Relaxed surfaces of LiC2 (P6/mmm)

Miller indices refer to the conventional cell with roughly a = 2.5 Å, c = 3.6 Å. A slab's termination, or an adsorbate's site, needn't be the most stable one. Unless it was free, the lattice is the bulk crystal's, which may come from another functional.

A (0001) slab (16 C and 8 Li atoms), relaxed in r2SCAN with the first 10 atoms held:
24
Lattice="2.5804 0 0 0 4.4694 0 0 0 27.9607" pbc="T T F"
C 1.29 0.745 12.243
C 0 1.49 12.243
C 0 2.98 12.243
C 1.29 3.724 12.243
Li 0 0 13.98
Li 1.29 2.235 13.98
C 1.29 0.745 15.718
C 0 1.49 15.718
C 0 2.98 15.718
C 1.29 3.724 15.718
Li 0 0 6.949
C 1.29 0.752 8.7
C 1.29 3.718 8.7
C 0 1.493 8.764
C 0 2.976 8.764
Li 0 0 10.463
Li 1.29 2.235 10.475
Li 0 0 17.486
Li 1.29 2.235 17.498
C 1.29 0.741 19.197
C 1.29 3.728 19.197
C 0 1.483 19.261
C 0 2.986 19.261
Li 1.29 2.235 21.012

A (0001) slab (8 C and 4 Li atoms), relaxed in r2SCAN with the first 6 atoms held:
12
Lattice="2.5804 0 0 -1.2902 2.2347 0 0 0 26.2231" pbc="T T F"
C 1.29 0.745 10.505
C 0 1.49 10.505
Li 0 0 12.243
C 1.29 0.745 13.98
C 0 1.49 13.98
Li 0 0 15.718
C 1.29 0.745 6.996
C 0 1.49 6.996
Li 0 0 8.725
C 1.29 0.745 17.478
C 0 1.49 17.478
Li 0 0 19.309
